Relaxed structures from a DFT study of an O vacancy near the interface of amorphous Al2O3 on β-Ga2O3(-201)

They can include metastable forms and reference structures, such as a clean host or a free molecule. Learned potentials proposed many of the starting structures, and made any amorphous part.

A periodic cell (Al48Ga60O161, charge +1, net moment 1 μB), relaxed in r2SCAN:
269
Lattice="10.5862 0 0 0.3246 10.5813 0 0 0 25.3893" pbc="T T T"
Ga 3.629 6.976 0.061
Ga 5.86 8.745 0.105
Al 0.491 9.957 0.057
Ga 9.898 2.332 0.298
Ga 7.814 0.22 0.532
Ga 1.865 4.258 0.491
O 7.749 8.966 0.671
O 5.351 6.979 0.757
O 0.964 2.72 1.101
O 0.426 5.521 1.094
O 8.415 6.127 1.106
O 4.736 9.919 1.136
O 9.581 0.468 1.157
O 3.851 1.882 1.232
O 6.123 4.032 1.151
O 6.602 1.409 1.308
O 8.684 3.364 1.316
O 2.581 7.723 1.324
O 10.472 8.501 1.317
O 1.829 10.437 1.321
Ga 6.352 5.872 1.963
Ga 8.683 7.965 2.138
Ga 1.992 1.586 2.234
Ga 4.261 3.662 2.172
Ga 0.997 7.149 2.21
Ga 3.16 9.276 2.245
Ga 5.011 0.758 2.424
Ga 9.326 4.938 2.419
Ga 7.213 2.899 2.502
Ga 10.786 10.079 2.644
O 4.808 5.305 3.031
O 7.046 7.382 3.016
O 2.7 3.141 3.24
O 3.272 0.371 3.306
O 5.448 2.516 3.346
O 7.61 4.639 3.333
O 9.843 6.705 3.252
O 2.024 5.992 3.4
O 4.249 8.164 3.445
O 1.449 8.826 3.422
O 9.157 9.439 3.378
O 0.561 1.054 3.483
O 10.445 3.905 3.527
O 6.435 10.209 3.455
O 8.28 1.747 3.579
Ga 3.711 6.484 3.97
Ga 5.955 8.504 4.017
Ga 1.574 4.339 4.071
Ga 7.742 0.089 4.166
Ga 9.955 2.249 4.158
Ga 9.733 6.866 5.131
Ga 3.163 0.513 5.174
Ga 5.352 2.631 5.227
Ga 7.54 4.756 5.2
Ga 1.355 8.943 5.27
O 4.884 0.926 5.692
O 7.061 3.064 5.729
O 9.245 5.188 5.713
O 0.833 7.255 5.727
O 3.048 9.416 5.748
O 4.194 3.836 5.933
O 1.452 4.473 5.931
O 6.378 5.958 5.909
O 3.634 6.587 5.864
O 8.581 8.05 5.925
O 5.847 8.694 5.889
O 7.66 0.248 5.994
O 2.03 1.707 5.965
O 9.841 2.379 5.998
O 10.756 10.16 5.969
Ga 4.83 5.373 6.944
Ga 4.076 8.341 6.948
Ga 0.476 1.124 6.995
Ga 8.085 2.021 7.023
Ga 2.649 3.245 6.979
Ga 10.263 4.135 6.996
Ga 1.872 6.221 6.967
Ga 7.033 7.476 6.954
Ga 9.209 9.576 6.993
Ga 6.235 10.47 6.984
O 9.295 0.767 8.005
O 6.519 1.442 7.993
O 0.895 2.892 7.995
O 8.705 3.566 8.01
O 3.083 5.011 7.983
O 0.323 5.652 8.003
O 5.261 7.112 7.967
O 2.504 7.77 7.952
O 7.443 9.218 7.987
O 4.694 9.881 7.972
O 1.526 0.048 8.207
O 3.709 2.175 8.19
O 5.878 4.309 8.192
O 8.068 6.41 8.197
O 10.257 8.508 8.206
Ga 3.22 0.496 8.767
Ga 5.382 2.641 8.794
Ga 7.555 4.755 8.809
Ga 9.756 6.84 8.799
Ga 1.364 8.949 8.782
Ga 5.165 7.247 9.845
Ga 9.19 0.903 9.869
Ga 0.782 3.038 9.861
Ga 2.972 5.147 9.86
Ga 7.343 9.355 9.859
O 0.305 1.347 10.403
O 2.489 3.459 10.395
O 4.67 5.576 10.422
O 6.859 7.673 10.414
O 9.037 9.796 10.409
O 3.116 0.634 10.623
O 8.031 2.111 10.625
O 10.206 4.238 10.624
O 3.999 8.439 10.607
O 1.249 9.086 10.635
O 6.18 10.569 10.6
O 5.289 2.769 10.652
O 7.462 4.89 10.67
O 1.82 6.34 10.654
O 9.658 6.986 10.659
Ga 1.35 0.277 11.633
Ga 6.478 1.523 11.643
Ga 4.64 9.978 11.623
Ga 3.528 2.408 11.663
Ga 8.661 3.654 11.657
Ga 5.695 4.528 11.711
Ga 0.254 5.763 11.681
Ga 7.883 6.629 11.715
Ga 2.453 7.87 11.662
Ga 10.081 8.733 11.671
O 1.982 1.809 12.638
O 10.702 10.285 12.632
O 4.735 1.169 12.707
O 6.93 3.297 12.735
O 4.126 3.954 12.664
O 6.318 6.065 12.707
O 8.524 8.171 12.668
O 2.877 9.61 12.665
O 7.517 0.444 12.833
O 9.709 2.58 12.833
O 1.298 4.679 12.842
O 9.115 5.414 12.769
O 0.686 7.535 12.782
O 5.682 8.908 12.833
O 3.464 6.846 12.945
Ga 9.214 0.901 13.354
Ga 0.817 3.004 13.389
Ga 7.365 9.351 13.42
Ga 2.965 5.151 13.451
Ga 5.159 7.27 13.477
Al 2.801 9.738 14.437
Al 4.684 1.21 14.511
Al 6.9 3.38 14.535
Al 9.146 5.496 14.593
Al 0.575 7.643 14.6
O 4.462 10.154 14.941
O 6.311 1.759 14.999
O 1.305 0.258 15.143
O 8.555 3.878 15.08
O 0.198 5.973 15.106
O 9.088 0.98 15.191
O 0.747 2.935 15.222
O 5.686 4.529 15.228
O 2.176 8.242 15.161
O 3.541 2.312 15.344
O 2.893 5.049 15.259
O 8.019 6.671 15.327
O 5.347 7.373 15.326
O 7.284 9.484 15.264
O 9.998 8.753 15.408
Al 6.442 6.067 15.943
Al 1.872 1.732 15.993
Al 7.322 0.68 16.123
Al 4.079 3.896 16.092
Al 9.655 2.751 16.225
Al 5.579 9.055 16.167
Al 10.509 10.362 16.172
Al 1.371 5.154 16.431
Al 8.472 8.276 16.416
Al 2.352 8.311 16.97
O 5.664 0.134 17.053
O 0.114 1.39 17.128
O 7.994 2.275 17.077
O 10.501 4.187 17.2
O 1.504 6.78 17.331
O 3.962 9.059 17.259
O 8.741 10.221 17.26
O 2.666 4.171 17.422
O 6.91 5.272 17.449
O 6.776 8.085 17.354
O 1.057 9.473 17.448
O 2.621 1.058 17.538
O 5.108 3.485 17.672
O 9.32 7.163 17.7
Al 4.11 0.16 17.888
Al 6.992 3.411 18.105
Al 1.1 0.444 18.262
Al 8.203 5.959 18.409
Al 3.823 4.107 18.713
Al 0.316 7.392 18.669
Al 7.832 0.549 18.831
Al 10.247 4.147 18.933
O 8.492 4.275 19.006
Al 6.665 8.287 19.122
O 6.66 1.908 19.174
O 4.38 0.465 19.638
O 4.215 5.564 19.627
O 0.193 5.753 19.608
O 2.141 7.919 19.55
O 4.954 8.337 19.701
O 7.558 9.655 19.739
O 7.59 6.885 19.79
O 1.126 0.196 19.943
O 0.484 2.918 19.895
O 10.28 8.582 19.895
O 9.153 0.687 19.968
O 3.499 2.965 20.028
Al 3.635 7.173 20.069
Al 5.236 2.075 20.26
Al 1.277 9.087 20.717
Al 4.437 9.728 20.753
Al 10.553 1.346 20.882
Al 1.963 3.111 20.863
O 5.884 3.72 20.933
Al 9.046 9.627 20.885
Al 5.08 5.291 21.294
Al 0.405 5.867 21.373
Al 8.059 6.597 21.494
O 2.919 9.447 21.681
O 1.71 4.679 21.784
O 4.065 6.838 21.77
O 1.549 1.816 21.946
O 9.297 5.3 21.881
O 5.387 1.49 21.965
O 6.423 6.289 22.027
O 0.902 7.437 21.961
O 5.555 9.323 22.046
O 10.621 10.047 21.992
O 9.517 2.217 22.245
O 8.742 8.117 22.173
O 7.81 0.045 22.314
Al 6.142 0.084 22.728
Al 5.675 3.137 22.734
O 4.368 4.386 22.717
Al 5.401 7.646 22.749
Al 8.946 3.781 22.887
Al 10.619 8.422 23.128
Al 9.2 0.705 23.253
Al 2.764 4.674 23.256
O 7.252 3.72 23.49
Al 2.973 9.421 23.469
Al 1.725 1.693 23.671
O 6.685 7.9 23.998
O 3.03 0.512 24.073
O 4.15 8.229 24.11
Al 8.352 8.285 24.13
O 2.178 3.296 24.197
O 9.716 7.132 24.249
O 1.411 9.028 24.173
O 9.535 9.656 24.273
O 0.202 1.072 24.363
O 5.318 2.442 24.402
O 9.814 4.141 24.416
O 6.13 10.495 24.483
O 8.221 1.618 24.672
O 2.598 5.71 24.665
Al 4.46 1.021 25.09
Al 6.859 2.944 25.151
Al 9.701 5.715 25.247

A periodic cell (Al48Ga60O161, charge +2), relaxed in HSE06:
269
Lattice="10.5862 0 0 0.3246 10.5813 0 0 0 25.3893" pbc="T T T"
Ga 1.141 4.307 0
Ga 3.558 6.977 0.053
Ga 5.888 8.736 0.145
Al 0.48 9.911 0.098
Ga 9.806 2.116 0.447
Ga 7.702 0.198 0.532
O 5.305 6.978 0.717
O 7.59 9.067 0.946
O 0.846 2.789 1.034
O 8.52 3.345 1.119
O 0.246 5.653 1.053
O 8.281 6.162 1.105
O 9.51 0.415 1.2
O 3.842 1.96 1.239
O 6.042 4.054 1.224
O 4.703 9.941 1.158
O 6.563 1.437 1.349
O 2.546 7.764 1.316
O 10.443 8.522 1.331
O 1.799 10.489 1.332
Ga 6.297 5.921 1.954
Ga 1.99 1.675 2.175
Ga 0.962 7.219 2.223
Ga 8.612 8.059 2.211
Ga 3.145 9.319 2.242
Ga 4.373 3.618 2.301
Ga 5.003 0.735 2.444
Ga 9.278 5.052 2.403
Ga 7.202 2.906 2.532
Ga 10.787 10.131 2.693
O 4.737 5.346 3.002
O 2.661 3.283 3.074
O 7 7.366 3.077
O 3.257 0.436 3.308
O 7.626 4.621 3.33
O 9.787 6.764 3.255
O 0.552 1.159 3.424
O 5.459 2.496 3.423
O 10.406 3.949 3.441
O 1.977 6.055 3.374
O 4.226 8.194 3.441
O 1.442 8.88 3.432
O 9.177 9.477 3.443
O 6.422 10.224 3.512
O 8.298 1.765 3.557
Ga 1.529 4.4 4.022
Ga 3.665 6.525 3.971
Ga 5.924 8.518 4.052
Ga 7.734 0.123 4.192
Ga 9.948 2.313 4.169
Ga 9.721 6.889 5.149
Ga 3.169 0.519 5.183
Ga 7.547 4.764 5.209
Ga 5.376 2.612 5.317
Ga 1.358 8.957 5.292
O 4.883 0.915 5.724
O 7.09 3.066 5.731
O 9.255 5.195 5.689
O 0.832 7.266 5.707
O 3.056 9.421 5.743
O 4.202 3.836 5.939
O 1.452 4.478 5.885
O 6.383 5.955 5.922
O 3.625 6.588 5.855
O 8.576 8.063 5.948
O 5.838 8.69 5.914
O 7.664 0.267 6.013
O 2.035 1.716 5.958
O 9.852 2.401 5.996
O 10.763 10.179 5.975
Ga 4.827 5.382 6.949
Ga 0.484 1.139 7
Ga 2.646 3.257 6.971
Ga 10.264 4.148 6.998
Ga 1.872 6.233 6.958
Ga 7.03 7.48 6.97
Ga 4.076 8.355 6.969
Ga 9.211 9.591 7.005
Ga 6.237 10.472 7.021
Ga 8.092 2.03 7.052
O 2.493 7.787 7.933
O 9.303 0.784 8.012
O 6.51 1.465 7.989
O 0.9 2.909 7.989
O 8.706 3.587 8.003
O 3.073 5.019 7.974
O 0.319 5.671 7.973
O 5.254 7.113 7.973
O 7.444 9.23 8.002
O 4.688 9.889 7.987
O 1.532 0.056 8.204
O 3.709 2.183 8.187
O 5.881 4.311 8.191
O 8.074 6.414 8.198
O 10.264 8.515 8.204
Ga 3.219 0.511 8.776
Ga 5.373 2.654 8.809
Ga 7.553 4.764 8.815
Ga 9.759 6.85 8.801
Ga 1.366 8.961 8.787
Ga 9.208 0.895 9.884
Ga 0.798 3.031 9.864
Ga 2.983 5.138 9.862
Ga 5.176 7.236 9.857
Ga 7.358 9.346 9.879
O 0.324 1.34 10.397
O 2.504 3.45 10.39
O 4.682 5.563 10.415
O 6.872 7.661 10.412
O 9.055 9.787 10.408
O 3.13 0.627 10.629
O 8.048 2.097 10.637
O 10.224 4.224 10.63
O 4.016 8.424 10.624
O 1.266 9.078 10.638
O 6.199 10.558 10.618
O 5.301 2.759 10.66
O 7.476 4.879 10.674
O 1.836 6.327 10.662
O 9.675 6.976 10.659
Ga 1.364 0.271 11.641
Ga 4.652 9.972 11.627
Ga 6.492 1.516 11.652
Ga 3.54 2.401 11.674
Ga 8.676 3.643 11.659
Ga 5.705 4.519 11.719
Ga 0.268 5.751 11.682
Ga 7.897 6.618 11.72
Ga 2.465 7.86 11.667
Ga 10.096 8.724 11.678
O 1.99 1.805 12.635
O 10.711 10.283 12.624
O 4.747 1.164 12.717
O 6.941 3.287 12.738
O 4.132 3.952 12.657
O 6.326 6.061 12.7
O 8.531 8.167 12.657
O 2.891 9.604 12.67
O 7.533 0.438 12.843
O 9.723 2.571 12.839
O 9.129 5.403 12.77
O 0.697 7.528 12.785
O 5.694 8.905 12.839
O 1.308 4.669 12.851
O 3.473 6.834 12.951
Ga 9.228 0.894 13.357
Ga 0.829 2.995 13.394
Ga 7.378 9.345 13.417
Ga 2.975 5.14 13.455
Ga 5.168 7.266 13.466
Al 2.823 9.725 14.439
Al 4.704 1.195 14.519
Al 6.915 3.359 14.535
Al 9.168 5.473 14.592
Al 0.594 7.626 14.602
O 6.332 1.74 15.011
O 4.482 10.142 14.952
O 8.57 3.857 15.086
O 0.216 5.957 15.11
O 1.327 0.236 15.153
O 9.114 0.964 15.197
O 0.765 2.904 15.227
O 5.689 4.502 15.214
O 2.196 8.227 15.158
O 2.904 5.017 15.263
O 8.04 6.651 15.316
O 5.368 7.359 15.312
O 7.308 9.471 15.264
O 3.56 2.288 15.362
O 10.019 8.737 15.411
Al 6.455 6.043 15.903
Al 1.893 1.707 15.999
Al 7.352 0.656 16.122
Al 4.093 3.875 16.1
Al 9.677 2.721 16.222
Al 5.602 9.039 16.162
Al 10.535 10.342 16.171
Al 1.397 5.13 16.427
Al 8.488 8.257 16.398
Al 2.384 8.297 16.96
O 5.697 0.108 17.071
O 0.138 1.363 17.137
O 8.017 2.239 17.091
O 10.529 4.163 17.198
O 1.538 6.764 17.323
O 6.794 8.056 17.332
O 3.993 9.042 17.268
O 8.765 10.206 17.267
O 2.694 4.163 17.435
O 6.929 5.221 17.387
O 1.088 9.446 17.442
O 2.646 1.034 17.551
O 5.124 3.468 17.687
O 9.338 7.139 17.684
Al 4.141 0.145 17.895
Al 7.004 3.39 18.081
Al 1.129 0.409 18.254
Al 8.203 5.929 18.331
Al 0.346 7.351 18.627
Al 3.845 4.09 18.726
Al 7.825 0.534 18.824
Al 10.256 4.139 18.924
O 8.503 4.269 18.978
Al 6.664 8.254 19.09
O 6.678 1.91 19.191
O 0.224 5.737 19.595
O 2.189 7.904 19.558
O 4.401 0.464 19.659
O 4.241 5.539 19.654
O 7.514 6.793 19.707
O 4.976 8.325 19.721
O 7.572 9.614 19.705
O 10.345 8.551 19.832
O 1.089 0.181 19.94
O 0.464 2.911 19.918
O 9.104 0.638 20.043
O 3.521 2.964 20.065
Al 3.666 7.15 20.078
Al 5.274 2.08 20.295
Al 1.301 9.057 20.702
Al 4.427 9.714 20.744
Al 9.096 9.505 20.771
Al 10.537 1.337 20.874
Al 1.962 3.089 20.867
O 5.923 3.724 20.987
Al 5.085 5.278 21.319
Al 0.421 5.851 21.356
Al 8.02 6.463 21.371
O 2.909 9.453 21.686
O 1.738 4.667 21.784
O 9.308 5.241 21.817
O 4.081 6.823 21.786
O 1.518 1.78 21.931
O 8.653 8.035 21.865
O 5.495 1.513 22.002
O 0.93 7.406 21.969
O 10.605 9.941 22.011
O 6.429 6.271 22.053
O 5.485 9.353 22.094
O 9.496 2.167 22.296
O 8.097 10.346 22.547
Al 6.089 0.079 22.803
Al 5.767 3.167 22.786
O 4.42 4.391 22.779
Al 5.415 7.645 22.764
Al 9.024 3.792 22.908
Al 10.781 8.405 23.197
Al 9.217 0.645 23.298
Al 2.805 4.662 23.254
Al 3.046 9.44 23.469
O 7.361 3.755 23.57
Al 8.324 8.534 23.558
Al 1.707 1.643 23.651
O 6.733 8.012 23.976
O 3.074 0.543 24.065
O 2.114 3.273 24.118
O 9.604 7.243 24.061
O 4.149 8.189 24.107
O 1.5 9.028 24.23
O 9.585 9.632 24.315
O 0.208 1.032 24.395
O 5.409 2.479 24.443
O 9.988 4.402 24.358
O 6.117 10.524 24.556
O 8.225 1.546 24.677
O 2.528 5.624 24.724
Al 4.482 1.094 25.122
Al 6.95 2.988 25.24
Al 9.512 5.961 25.2

A periodic cell (Al48Ga60O161, charge +2), relaxed in HSE06:
269
Lattice="10.5862 0 0 0.3246 10.5813 0 0 0 25.3893" pbc="T T T"
Ga 0.943 4.172 0.04
Ga 5.97 8.708 0.094
Al 0.444 9.898 0.05
Ga 7.729 0.111 0.372
Ga 9.746 2.048 0.494
O 5.32 6.929 0.633
O 0.26 5.59 1.039
O 7.561 9.05 1.036
O 0.817 2.671 1.053
O 8.243 6.122 1.143
O 4.734 9.936 1.104
O 9.503 0.366 1.224
O 8.582 3.365 1.222
O 6.057 4.017 1.226
O 6.596 1.399 1.311
O 3.856 1.931 1.255
O 2.562 7.702 1.309
O 10.449 8.468 1.32
O 1.804 10.435 1.325
Ga 6.276 5.885 1.945
Ga 2.008 1.607 2.198
Ga 8.596 8.027 2.239
Ga 3.158 9.291 2.223
Ga 4.374 3.566 2.305
Ga 0.961 7.196 2.259
Ga 5.044 0.692 2.433
Ga 7.208 2.847 2.539
Ga 9.231 4.971 2.467
Ga 10.79 10.081 2.674
O 4.714 5.314 2.969
O 2.656 3.236 3.078
O 6.979 7.311 3.091
O 3.277 0.386 3.297
O 9.78 6.705 3.253
O 0.568 1.093 3.443
O 5.468 2.451 3.423
O 7.591 4.57 3.37
O 1.973 6.012 3.37
O 4.23 8.158 3.41
O 1.446 8.826 3.424
O 10.416 3.897 3.462
O 9.201 9.413 3.472
O 6.427 10.185 3.527
O 8.308 1.714 3.571
Ga 1.535 4.357 4.032
Ga 3.66 6.495 3.963
Ga 5.918 8.482 4.058
Ga 7.749 0.07 4.194
Ga 9.962 2.253 4.179
Ga 3.166 0.488 5.178
Ga 7.535 4.728 5.239
Ga 9.71 6.858 5.156
Ga 5.374 2.578 5.321
Ga 1.349 8.929 5.289
O 4.876 0.883 5.725
O 7.084 3.027 5.746
O 9.251 5.162 5.691
O 0.825 7.236 5.697
O 3.051 9.388 5.728
O 3.621 6.562 5.844
O 4.2 3.809 5.932
O 1.454 4.452 5.89
O 6.374 5.928 5.933
O 8.566 8.033 5.949
O 5.827 8.66 5.915
O 7.661 0.232 6.016
O 2.033 1.689 5.952
O 9.853 2.369 6.003
O 10.759 10.15 5.978
Ga 0.482 1.113 7.004
Ga 2.645 3.231 6.972
Ga 10.26 4.12 7.002
Ga 4.819 5.357 6.953
Ga 1.866 6.208 6.955
Ga 7.02 7.454 6.979
Ga 4.069 8.331 6.967
Ga 9.204 9.564 7.009
Ga 6.233 10.445 7.022
Ga 8.089 1.998 7.059
O 2.484 7.765 7.923
O 9.299 0.758 8.015
O 6.505 1.435 7.994
O 0.9 2.887 7.989
O 8.701 3.561 8.004
O 3.072 5 7.971
O 0.314 5.648 7.972
O 5.244 7.092 7.975
O 7.436 9.204 8.003
O 4.68 9.866 7.983
O 1.531 0.031 8.2
O 3.708 2.161 8.183
O 5.878 4.286 8.19
O 8.071 6.388 8.198
O 10.259 8.489 8.201
Ga 3.216 0.49 8.776
Ga 5.371 2.63 8.811
Ga 7.548 4.74 8.819
Ga 9.755 6.826 8.804
Ga 1.36 8.939 8.786
Ga 9.199 0.888 9.886
Ga 0.791 3.024 9.865
Ga 2.977 5.131 9.862
Ga 5.169 7.229 9.859
Ga 7.349 9.338 9.881
O 0.318 1.332 10.391
O 2.499 3.443 10.386
O 4.676 5.555 10.413
O 6.866 7.653 10.409
O 9.048 9.779 10.403
O 3.123 0.621 10.625
O 8.039 2.095 10.631
O 10.218 4.222 10.625
O 4.006 8.42 10.616
O 1.258 9.071 10.633
O 6.19 10.555 10.614
O 5.293 2.754 10.659
O 7.47 4.874 10.674
O 1.828 6.324 10.655
O 9.668 6.968 10.658
Ga 1.357 0.267 11.636
Ga 4.643 9.968 11.625
Ga 6.482 1.514 11.651
Ga 3.534 2.4 11.673
Ga 8.668 3.642 11.657
Ga 5.697 4.519 11.72
Ga 0.261 5.749 11.683
Ga 7.891 6.615 11.723
Ga 2.457 7.856 11.664
Ga 10.089 8.721 11.675
O 1.982 1.803 12.628
O 10.703 10.283 12.617
O 4.74 1.167 12.715
O 6.935 3.292 12.734
O 4.122 3.953 12.657
O 6.317 6.062 12.697
O 8.521 8.169 12.651
O 2.884 9.603 12.664
O 7.527 0.438 12.834
O 9.717 2.571 12.827
O 1.302 4.67 12.848
O 9.125 5.405 12.774
O 0.691 7.529 12.781
O 5.685 8.903 12.831
O 3.467 6.832 12.946
Ga 9.221 0.896 13.35
Ga 0.821 2.995 13.387
Ga 7.367 9.347 13.409
Ga 2.966 5.142 13.459
Ga 5.16 7.267 13.467
Al 2.818 9.735 14.432
Al 4.694 1.214 14.518
Al 6.905 3.38 14.531
Al 9.166 5.486 14.6
Al 0.587 7.643 14.597
O 4.473 10.158 14.945
O 6.323 1.76 15.003
O 1.32 0.24 15.148
O 8.562 3.867 15.089
O 0.214 5.977 15.119
O 9.103 0.985 15.186
O 0.753 2.901 15.212
O 5.685 4.527 15.207
O 2.192 8.239 15.152
O 7.29 9.492 15.249
O 2.894 5.038 15.267
O 8.042 6.673 15.314
O 5.361 7.376 15.308
O 3.553 2.313 15.359
O 10.015 8.759 15.393
Al 6.457 6.068 15.899
Al 1.885 1.714 15.989
Al 7.34 0.665 16.099
Al 4.084 3.902 16.104
Al 9.673 2.725 16.21
Al 5.593 9.058 16.16
Al 10.52 10.356 16.169
Al 1.394 5.171 16.448
Al 8.486 8.302 16.408
Al 2.379 8.326 16.949
O 5.688 0.134 17.066
O 0.131 1.374 17.122
O 8.006 2.23 17.105
O 10.523 4.174 17.181
O 8.758 10.203 17.227
O 1.544 6.803 17.349
O 6.782 8.086 17.325
O 3.984 9.065 17.265
O 2.688 4.208 17.448
O 6.949 5.247 17.375
O 2.637 1.05 17.536
O 1.071 9.456 17.458
O 5.12 3.529 17.677
O 9.341 7.205 17.695
Al 4.133 0.169 17.898
Al 7 3.423 18.075
Al 1.118 0.435 18.255
Al 8.223 5.964 18.322
Al 3.847 4.14 18.733
Al 0.354 7.443 18.655
Al 7.815 0.595 18.778
Al 10.245 4.134 18.905
O 8.495 4.29 18.97
Al 6.666 8.3 19.085
O 6.651 1.964 19.193
O 10.754 5.768 19.548
O 2.157 7.947 19.638
O 4.4 0.489 19.659
O 4.213 5.576 19.698
O 7.498 6.821 19.686
O 4.968 8.356 19.726
O 7.573 9.669 19.682
O 1.171 0.243 19.938
O 9.13 0.719 19.917
O 0.469 2.923 19.903
O 10.354 8.617 19.899
O 3.531 2.982 20.043
Al 3.649 7.197 20.116
Al 5.258 2.107 20.305
Al 1.967 3.084 20.829
Al 1.273 9.17 20.782
Al 9.088 9.621 20.801
Al 4.441 9.748 20.753
Al 10.529 1.313 20.888
O 5.873 3.753 21.039
Al 0.37 5.825 21.284
Al 8.021 6.499 21.337
Al 5.071 5.322 21.354
O 1.708 4.671 21.712
O 2.928 9.501 21.726
O 9.277 5.252 21.821
O 4.111 6.887 21.826
O 8.676 8.038 21.839
O 10.627 10.268 21.913
O 5.476 1.528 22.015
O 1.582 1.865 21.99
O 0.955 7.294 22.015
O 6.448 6.285 22.052
O 5.547 9.384 22.071
O 9.51 2.232 22.288
O 8.175 10.455 22.398
Al 5.524 7.7 22.75
Al 6.182 0.1 22.755
Al 5.702 3.188 22.811
O 4.365 4.461 22.84
Al 8.949 3.789 22.886
Al 9.306 0.646 23.222
Al 2.721 4.811 23.169
Al 8.598 8.443 23.539
Al 3.079 9.538 23.487
O 7.3 3.783 23.585
Al 1.736 1.745 23.701
Al 0.953 7.412 23.718
O 6.913 8.033 23.948
O 3.085 0.612 24.111
O 4.258 8.315 24.109
O 2.111 3.463 24.2
O 9.825 7.16 24.195
O 2.244 6.156 24.296
O 1.564 8.961 24.271
O 0.251 1.018 24.392
O 9.896 4.357 24.376
O 9.437 9.746 24.423
O 5.374 2.47 24.455
O 6.228 10.529 24.53
O 8.255 1.633 24.689
Al 4.537 1.049 25.156
Al 6.923 2.954 25.235
Al 9.442 5.863 25.276
Ga 3.589 7.084 25.369
